Relaxed crystal structures

LaLu2O3N (Pnma), relaxed in r2SCAN:
{"group": "Pnma", "cell": {"a": 9.838, "b": 3.381, "c": 11.923}, "sites": [["La", "4c", 0.2406, 0.25, 0.1518], ["Lu", "4c", 0.0747, 0.25, 0.8863], ["Lu", "4c", 0.0732, 0.25, 0.3853], ["O", "4c", 0.0803, 0.25, 0.5753], ["O", "4c", 0.2885, 0.25, 0.8294], ["O", "4c", 0.3687, 0.25, 0.5295], ["N", "4c", 0.49, 0.25, 0.2852]]}

LaLu2O3N (Pnma), relaxed in r2SCAN:
{"group": "Pnma", "cell": {"a": 10.128, "b": 3.358, "c": 11.595}, "sites": [["La", "4c", 0.2484, 0.25, 0.1529], ["Lu", "4c", 0.0846, 0.25, 0.8885], ["Lu", "4c", 0.0786, 0.25, 0.3858], ["O", "4c", 0.0826, 0.25, 0.5768], ["N", "4c", 0.2905, 0.25, 0.8176], ["O", "4c", 0.3777, 0.25, 0.5278], ["O", "4c", 0.4727, 0.25, 0.2822]]}

BaCaLuHO3 (Pnma), relaxed in r2SCAN:
{"group": "Pnma", "cell": {"a": 10.236, "b": 3.445, "c": 12.061}, "sites": [["Ba", "4c", 0.2495, 0.25, 0.1505], ["Lu", "4c", 0.0743, 0.25, 0.8905], ["Ca", "4c", 0.0934, 0.25, 0.3793], ["H", "4c", 0.0646, 0.25, 0.5698], ["O", "4c", 0.2753, 0.25, 0.828], ["O", "4c", 0.3794, 0.25, 0.5167], ["O", "4c", 0.485, 0.25, 0.2863]]}

LaLu2O3N (Pnma), relaxed in r2SCAN:
{"group": "Pnma", "cell": {"a": 9.503, "b": 3.404, "c": 11.818}, "sites": [["La", "4c", 0.2596, 0.25, 0.1475], ["Lu", "4c", 0.0643, 0.25, 0.8905], ["Lu", "4c", 0.1065, 0.25, 0.3968], ["O", "4c", 0.0515, 0.25, 0.5814], ["O", "4c", 0.274, 0.25, 0.81], ["N", "4c", 0.3466, 0.25, 0.5134], ["O", "4c", 0.5037, 0.25, 0.2817]]}

CaLuHfO3N (Pnma), relaxed in PBE0:
{"group": "Pnma", "cell": {"a": 9.236, "b": 3.264, "c": 11.57}, "sites": [["Ca", "4c", 0.2615, 0.25, 0.151], ["Hf", "4c", 0.0618, 0.25, 0.8929], ["Lu", "4c", 0.1047, 0.25, 0.3963], ["O", "4c", 0.0605, 0.25, 0.5847], ["O", "4c", 0.2647, 0.25, 0.8104], ["N", "4c", 0.3624, 0.25, 0.5053], ["O", "4c", 0.5074, 0.25, 0.2889]]}

CaLuHfO3N (Pnma), relaxed in PBE0:
{"group": "Pnma", "cell": {"a": 9.814, "b": 3.242, "c": 11.461}, "sites": [["Ca", "4c", 0.2356, 0.25, 0.1468], ["Lu", "4c", 0.0834, 0.25, 0.8901], ["Hf", "4c", 0.0588, 0.25, 0.3919], ["N", "4c", 0.0785, 0.25, 0.5776], ["O", "4c", 0.2994, 0.25, 0.8303], ["O", "4c", 0.3768, 0.25, 0.5246], ["O", "4c", 0.4897, 0.25, 0.2844]]}

CaLuScO4 (Pnma), relaxed in PBE0:
{"group": "Pnma", "cell": {"a": 9.482, "b": 3.215, "c": 11.39}, "sites": [["Ca", "4c", 0.2464, 0.25, 0.1478], ["Sc", "4c", 0.0702, 0.25, 0.8912], ["Lu", "4c", 0.0846, 0.25, 0.387], ["O", "4c", 0.0778, 0.25, 0.5815], ["O", "4c", 0.2752, 0.25, 0.8202], ["O", "4c", 0.3727, 0.25, 0.5162], ["O", "4c", 0.4972, 0.25, 0.2928]]}

GdLuAcO3N (Pnma), relaxed in r2SCAN:
{"group": "Pnma", "cell": {"a": 9.658, "b": 3.507, "c": 12.246}, "sites": [["Ac", "4c", 0.2619, 0.25, 0.15], ["Lu", "4c", 0.0614, 0.25, 0.8934], ["Gd", "4c", 0.1136, 0.25, 0.3993], ["O", "4c", 0.0494, 0.25, 0.582], ["O", "4c", 0.2659, 0.25, 0.8106], ["N", "4c", 0.3489, 0.25, 0.5099], ["O", "4c", 0.5073, 0.25, 0.2876]]}

CaGdLuO4 (Pnma), relaxed in r2SCAN:
{"group": "Pnma", "cell": {"a": 9.577, "b": 3.361, "c": 11.739}, "sites": [["Ca", "4c", 0.256, 0.25, 0.1489], ["Lu", "4c", 0.062, 0.25, 0.8859], ["Gd", "4c", 0.1008, 0.25, 0.3914], ["O", "4c", 0.0687, 0.25, 0.5863], ["O", "4c", 0.2662, 0.25, 0.8072], ["O", "4c", 0.3588, 0.25, 0.5091], ["O", "4c", 0.5153, 0.25, 0.2923]]}

CaLaLuO4 (Pnma), relaxed in PBE0:
{"group": "Pnma", "cell": {"a": 9.708, "b": 3.427, "c": 12.083}, "sites": [["Ca", "4c", 0.2623, 0.25, 0.1505], ["Lu", "4c", 0.0524, 0.25, 0.8858], ["La", "4c", 0.1115, 0.25, 0.3918], ["O", "4c", 0.0685, 0.25, 0.588], ["O", "4c", 0.2514, 0.25, 0.8014], ["O", "4c", 0.3603, 0.25, 0.5022], ["O", "4c", 0.5298, 0.25, 0.2989]]}

CaGdLuO4 (Imma), relaxed in r2SCAN:
{"group": "Imma", "cell": {"a": 6.701, "b": 6.845, "c": 9.583}, "sites": [["Gd", "4a", 0, 0, 0], ["Lu", "4d", 0.25, 0.25, 0.75], ["Ca", "4e", 0, 0.25, 0.3761], ["O", "8h", 0, 0.9693, 0.241], ["O", "8i", 0.2709, 0.25, 0.5172]]}

CaGdLuO4 (Pnma), relaxed in r2SCAN:
{"group": "Pnma", "cell": {"a": 9.792, "b": 3.284, "c": 11.73}, "sites": [["Gd", "4c", 0.2504, 0.25, 0.1491], ["Lu", "4c", 0.073, 0.25, 0.8872], ["Ca", "4c", 0.084, 0.25, 0.3885], ["O", "4c", 0.0925, 0.25, 0.5887], ["O", "4c", 0.2672, 0.25, 0.7993], ["O", "4c", 0.3653, 0.25, 0.519], ["O", "4c", 0.5115, 0.25, 0.2975]]}

CaLuYO4 (Pnma), relaxed in r2SCAN:
{"group": "Pnma", "cell": {"a": 9.638, "b": 3.33, "c": 11.657}, "sites": [["Ca", "4c", 0.2494, 0.25, 0.1476], ["Lu", "4c", 0.0689, 0.25, 0.8874], ["Y", "4c", 0.09, 0.25, 0.389], ["O", "4c", 0.0732, 0.25, 0.5834], ["O", "4c", 0.2755, 0.25, 0.8126], ["O", "4c", 0.3631, 0.25, 0.5145], ["O", "4c", 0.5062, 0.25, 0.2903]]}

CaLuYO4 (Pnma), relaxed in r2SCAN:
{"group": "Pnma", "cell": {"a": 5.723, "b": 6.718, "c": 9.861}, "sites": [["Ca", "4c", 0.066, 0.25, 0.3175], ["Y", "4c", 0.4399, 0.25, 0.8317], ["Lu", "4a", 0, 0, 0], ["O", "4c", 0.2479, 0.25, 0.0391], ["O", "4c", 0.2509, 0.25, 0.5341], ["O", "8d", 0.1497, 0.0164, 0.7925]]}
